Relaxed surfaces of WN (Pm-3m)

Miller indices refer to the conventional cell with roughly a = 4.1 Å. A slab's termination, or an adsorbate's site, needn't be the most stable one. Unless it was free, the lattice is the bulk crystal's, which may come from another functional.

A (100) slab (12 N and 12 W atoms), relaxed in r2SCAN with the first 12 atoms held:
24
Lattice="4.1006 0 0 0 4.1006 0 0 0 29.0921" pbc="T T F"
N 0 0 11.471
W 2.05 0 11.471
W 0 2.05 11.471
N 2.05 0 13.521
N 0 2.05 13.521
W 2.05 2.05 13.521
N 0 0 15.571
W 2.05 0 15.571
W 0 2.05 15.571
N 2.05 0 17.622
N 0 2.05 17.622
W 2.05 2.05 17.622
N 0 0 7.006
W 2.05 0 7.452
W 0 2.05 7.452
W 2.05 2.05 9.317
N 2.05 0 9.364
N 0 2.05 9.364
N 0 0 19.645
W 2.05 0 19.774
W 0 2.05 19.774
W 2.05 2.05 21.635
N 2.05 0 21.744
N 0 2.05 21.744

A (110) slab (15 N and 15 W atoms), relaxed in r2SCAN:
30
Lattice="4.1006 0 0 0 5.7991 0 0 0 29.2378" pbc="T T F"
N 0 1.094 7.255
W 2.05 1.433 7.657
N 2.05 2.911 8.705
W 0 0.136 8.998
N 0 4.292 10.154
W 2.05 4.324 10.198
W 2.05 1.4 10.293
N 0 1.502 10.326
N 2.05 0.017 11.716
W 0 2.965 11.765
W 2.05 4.371 13.122
N 0 1.493 13.157
W 2.05 1.501 13.195
N 0 4.406 13.171
W 0 0.049 14.619
N 2.05 2.953 14.619
W 2.05 1.501 16.043
N 0 1.493 16.081
N 0 4.406 16.067
W 2.05 4.371 16.115
N 2.05 0.017 17.522
W 0 2.965 17.473
W 2.05 1.4 18.945
N 0 1.502 18.912
W 2.05 4.324 19.04
N 0 4.292 19.084
W 0 0.136 20.239
N 2.05 2.911 20.533
W 2.05 1.433 21.581
N 0 1.094 21.983

A (310) slab (48 N and 48 W atoms), relaxed in r2SCAN:
96
Lattice="8.2012 0 0 0 12.9673 0 0 0 25.1138" pbc="T T F"
N 2.057 12.807 7.317
N 0.007 4.264 7.655
N 4.102 4.308 7.748
W 0 6.195 7.697
N 4.165 10.957 7.922
N 8.151 10.955 7.924
W 2.047 10.977 8.039
W 2.132 4.507 8.184
W 6.066 4.525 8.169
W 6.168 10.703 8.172
N 6.176 8.942 8.643
N 2.055 9.03 8.58
W 8.154 2.634 8.814
W 4.142 2.597 8.875
W 2.055 0.582 8.96
N 4.173 0.632 9.077
N 8.148 0.662 9.063
N 8.197 7.05 9.317
N 4.099 7.142 9.291
W 5.964 7.138 9.321
W 2.18 7.267 9.252
W 6.163 0.694 9.499
W 4.138 11.609 9.773
W 8.189 11.612 9.81
N 2.093 5.168 9.944
N 6.113 5.16 9.982
W 2.045 3.123 10.599
W 6.165 3.231 10.599
N 0.004 3.267 10.612
N 0.005 9.72 10.608
W 2.063 9.737 10.556
N 4.099 9.735 10.634
N 4.105 3.223 10.667
W 6.147 9.731 10.678
N 2.053 1.294 11.23
N 6.147 1.303 11.307
W 0.021 7.787 11.272
W 4.081 7.794 11.374
W 2.038 5.823 11.818
N 8.197 12.327 11.846
W 2.07 12.355 11.831
N 4.089 5.823 11.918
N 8.197 5.821 11.868
W 6.149 5.866 11.897
N 4.094 12.342 11.87
W 6.112 12.255 11.913
N 2.048 10.391 12.534
W 0.001 3.886 12.554
W 4.102 3.894 12.559
N 6.148 10.357 12.58
W 2.048 1.915 13.217
N 4.096 1.959 13.245
N 8.19 1.957 13.196
N 8.195 8.406 13.244
W 2.012 8.492 13.201
W 6.138 1.957 13.295
N 4.097 8.42 13.268
W 6.171 8.393 13.283
W 8.182 12.953 13.74
N 2.047 6.478 13.807
W 4.121 12.961 13.842
N 6.153 6.487 13.884
N 0.004 4.557 14.447
W 2.046 11.017 14.436
W 2.064 4.549 14.515
N 4.104 4.513 14.501
W 6.146 4.657 14.515
N 4.105 11.028 14.506
N 8.199 11.013 14.48
W 6.163 11.011 14.557
N 2.013 2.62 15.132
N 6.193 2.612 15.17
W 0.037 9.138 15.341
W 4.088 9.136 15.304
W 2.063 7.086 15.615
W 1.863 0.642 15.793
N 8.199 0.638 15.823
N 4.096 0.73 15.797
W 6.28 0.514 15.862
N 0.072 7.149 16.037
N 4.047 7.118 16.051
W 0.042 5.183 16.239
W 6.155 7.198 16.154
W 4.053 5.146 16.3
N 6.156 11.718 16.534
N 2.075 11.806 16.471
W 1.966 3.255 16.945
W 6.232 3.273 16.93
W 2.068 10.045 16.941
W 6.148 9.77 17.075
N 0.065 9.791 17.192
N 4.051 9.792 17.189
W 4.1 1.586 17.416
N 0.001 3.473 17.366
N 4.108 3.517 17.458
N 6.158 7.941 17.797

A (111) slab (30 N and 30 W atoms), relaxed in r2SCAN:
60
Lattice="5.7991 0 0 0 10.0444 0 0 0 26.5774" pbc="T T F"
N 1.185 0.891 7.398
N 5.613 8.586 7.426
N 2.873 5.045 7.697
W 1.32 9.292 8.355
W 0.143 1.825 8.582
W 4.249 9.014 8.596
W 1.395 4.2 8.747
W 4.337 4.167 8.729
W 2.806 6.747 8.743
N 2.835 0.045 9.632
N 4.245 2.473 9.633
N 5.75 5.114 9.674
N 1.349 7.548 9.682
N 1.451 2.541 9.785
N 4.294 7.494 9.769
W 4.321 0.806 10.822
W 1.407 0.777 10.87
W 5.795 8.409 10.896
W 2.878 3.406 10.958
W 4.261 5.831 10.971
W 1.459 5.872 10.983
N 5.759 1.657 12.069
N 1.413 4.18 12.103
N 4.327 4.168 12.122
N 2.864 6.719 12.124
N 1.419 9.213 12.095
N 4.309 9.224 12.081
W 2.889 0 13.289
W 1.388 2.472 13.273
W 4.345 2.453 13.277
W 5.768 5.022 13.289
W 1.388 7.573 13.305
W 4.345 7.591 13.301
N 1.419 0.831 14.483
N 4.309 0.821 14.497
N 2.864 3.326 14.453
N 1.413 5.864 14.474
N 4.327 5.877 14.455
N 5.759 8.388 14.509
W 1.459 4.173 15.594
W 4.261 4.213 15.607
W 2.878 6.639 15.619
W 5.795 1.635 15.681
W 1.407 9.267 15.707
W 4.321 9.239 15.755
N 4.294 2.551 16.808
N 1.451 7.503 16.792
N 1.349 2.497 16.895
N 5.75 4.93 16.903
N 4.245 7.571 16.945
N 2.835 10 16.945
W 2.806 3.297 17.835
W 1.395 5.845 17.831
W 4.337 5.877 17.848
W 4.249 1.03 17.981
W 0.143 8.22 17.996
W 1.32 0.752 18.223
N 2.873 4.999 18.88
N 5.613 1.458 19.151
N 1.185 9.154 19.179
